Relaxed surfaces of Nb3Ga7Fe10 (Immm)

Miller indices refer to the conventional cell with roughly a = 4.2 Å, b = 20.8 Å, c = 5.9 Å. A slab's termination, or an adsorbate's site, needn't be the most stable one. Unless it was free, the lattice is the bulk crystal's, which may come from another functional.

A (011) slab (40 Fe, 28 Ga and 12 Nb atoms, net moment 0.8 μB), relaxed in r2SCAN with the first 30 atoms held:
80
Lattice="8.5689 0 0 2.4688 11.1033 0 0 0 25.9769" pbc="T T F"
Nb 2.469 9.589 10.918
Nb 6.753 9.589 10.918
Fe 4.463 5.114 11.285
Fe 8.748 5.114 11.285
Ga 2.2 0.539 11.474
Ga 6.484 0.539 11.474
Fe 2.417 7.099 11.862
Fe 6.702 7.099 11.862
Nb 4.424 2.594 12.03
Nb 8.709 2.594 12.03
Fe 4.611 9.191 12.388
Fe 8.895 9.191 12.388
Ga 2.323 4.571 12.565
Ga 6.607 4.571 12.565
Fe 0.052 0.159 12.988
Fe 4.336 0.159 12.988
Ga 4.578 6.795 13.166
Ga 8.862 6.795 13.166
Fe 2.29 2.164 13.491
Fe 6.574 2.164 13.491
Ga 2.469 8.831 13.717
Ga 6.753 8.831 13.717
Fe 4.463 4.395 13.943
Fe 8.748 4.395 13.943
Ga 4.644 10.868 14.268
Ga 8.929 10.868 14.268
Fe 2.417 6.4 14.446
Fe 6.702 6.4 14.446
Ga 4.43 1.988 14.87
Ga 8.715 1.988 14.87
Fe 4.353 1.782 7.692
Ga 8.84 8.233 7.68
Ga 4.561 8.269 7.673
Fe 2.246 3.536 8.037
Fe 6.524 3.492 8.012
Ga 6.785 10.354 8.124
Ga 2.479 10.303 8.211
Fe 8.74 5.819 8.289
Fe 4.468 5.868 8.269
Ga 2.094 1.101 8.405
Ga 6.622 1.068 8.386
Fe 2.405 7.913 8.813
Fe 6.688 7.955 8.815
Ga 8.694 3.533 9.273
Ga 4.412 3.611 9.32
Fe 4.609 9.99 9.485
Fe 8.9 9.971 9.494
Nb 2.325 5.517 9.785
Nb 6.613 5.517 9.774
Fe 4.359 1 9.947
Fe 8.637 1.004 9.943
Ga 8.831 7.54 10.384
Ga 4.549 7.553 10.384
Fe 2.281 2.94 10.465
Fe 6.565 2.934 10.46
Fe 4.639 8.458 15.017
Fe 8.875 8.466 15.019
Nb 2.329 3.973 15.405
Nb 6.625 3.967 15.395
Fe 2.531 10.586 15.602
Fe 6.816 10.599 15.61
Ga 4.561 5.975 15.956
Ga 8.815 5.996 15.974
Fe 2.296 1.38 16.173
Fe 6.56 1.371 16.167
Nb 2.473 8.013 16.443
Nb 6.754 8.103 16.542
Fe 4.495 3.586 16.961
Fe 8.778 3.618 16.981
Ga 4.711 10.092 17.113
Ga 8.938 10.106 17.108
Fe 2.405 5.566 17.492
Fe 6.68 5.601 17.458
Nb 8.702 1.009 17.618
Nb 4.452 1.095 17.593
Fe 4.538 7.529 17.911
Fe 8.996 7.636 17.915
Ga 2.348 2.961 18.095
Ga 6.633 2.97 18.084
Fe 2.558 9.539 18.377

A (130) slab (40 Fe, 28 Ga and 12 Nb atoms, net moment 0.8 μB), relaxed in r2SCAN with the first 32 atoms held:
80
Lattice="5.7997 0 0 -2.8999 12.3323 0 0 0 29.2706" pbc="T T F"
Fe 1.523 1.701 11.824
Fe 4.277 1.701 11.824
Ga 0 9.238 12.228
Ga 2.9 9.235 12.258
Fe 1.562 4.509 12.58
Fe 4.238 4.509 12.58
Ga 2.9 12.24 12.883
Nb 0 12.107 12.965
Fe -1.523 7.417 13.331
Fe 1.523 7.417 13.331
Nb 0 2.728 13.696
Ga 2.9 2.595 13.779
Fe -1.562 10.326 14.081
Fe 1.562 10.326 14.081
Ga 0 5.596 14.433
Ga 2.9 5.6 14.403
Fe 1.377 0.801 14.837
Fe 4.423 0.801 14.837
Nb 0 8.477 15.192
Ga 2.9 8.477 15.192
Fe 1.523 3.82 15.548
Fe 4.277 3.82 15.548
Ga 0 11.358 15.951
Ga 2.9 11.354 15.982
Fe 1.562 6.628 16.304
Fe 4.238 6.628 16.304
Ga 0 2.027 16.606
Nb 2.9 1.894 16.689
Fe -1.523 9.537 17.054
Fe 1.523 9.537 17.054
Nb 0 4.847 17.42
Ga 2.9 4.714 17.502
Ga 2.9 4.008 7.747
Fe -1.641 8.726 7.707
Fe 1.641 8.726 7.707
Nb 0 4.173 7.862
Ga 2.9 6.611 7.97
Fe -1.264 12.04 8.072
Fe 1.264 12.04 8.072
Ga 0 7.024 8.601
Fe 1.392 2.342 8.79
Fe 4.408 2.342 8.79
Ga 2.9 10.305 9.125
Nb 0 10.066 9.256
Fe 1.501 5.23 9.594
Fe 4.299 5.23 9.594
Nb 0 0.589 10.044
Ga 2.9 0.545 10.098
Fe -1.619 8.231 10.239
Fe 1.619 8.231 10.239
Ga 2.9 3.418 10.627
Ga 0 3.472 10.746
Fe -1.515 11.001 11.14
Fe 1.515 11.001 11.14
Ga 2.9 6.349 11.439
Nb 0 6.361 11.459
Fe 1.291 0.1 17.772
Fe 4.509 0.1 17.772
Ga 0 7.726 18.113
Ga 2.9 7.707 18.159
Fe 1.395 2.953 18.626
Fe 4.405 2.953 18.626
Nb 0 10.61 18.883
Ga 2.9 10.611 18.978
Fe 1.437 5.956 19.259
Fe 4.363 5.956 19.259
Ga 2.9 1.102 19.423
Ga 0 1.097 19.744
Fe -1.485 8.716 20.02
Fe 1.485 8.716 20.02
Nb 2.9 4.173 20.414
Ga 0 4.101 20.468
Fe -1.289 11.78 20.882
Fe 1.289 11.78 20.882
Nb 0 6.906 21.06
Ga 2.9 6.941 21.096
Fe 1.632 2.157 21.378
Fe 4.168 2.157 21.378
Ga 0 9.786 21.717
Ga 2.9 9.998 21.695
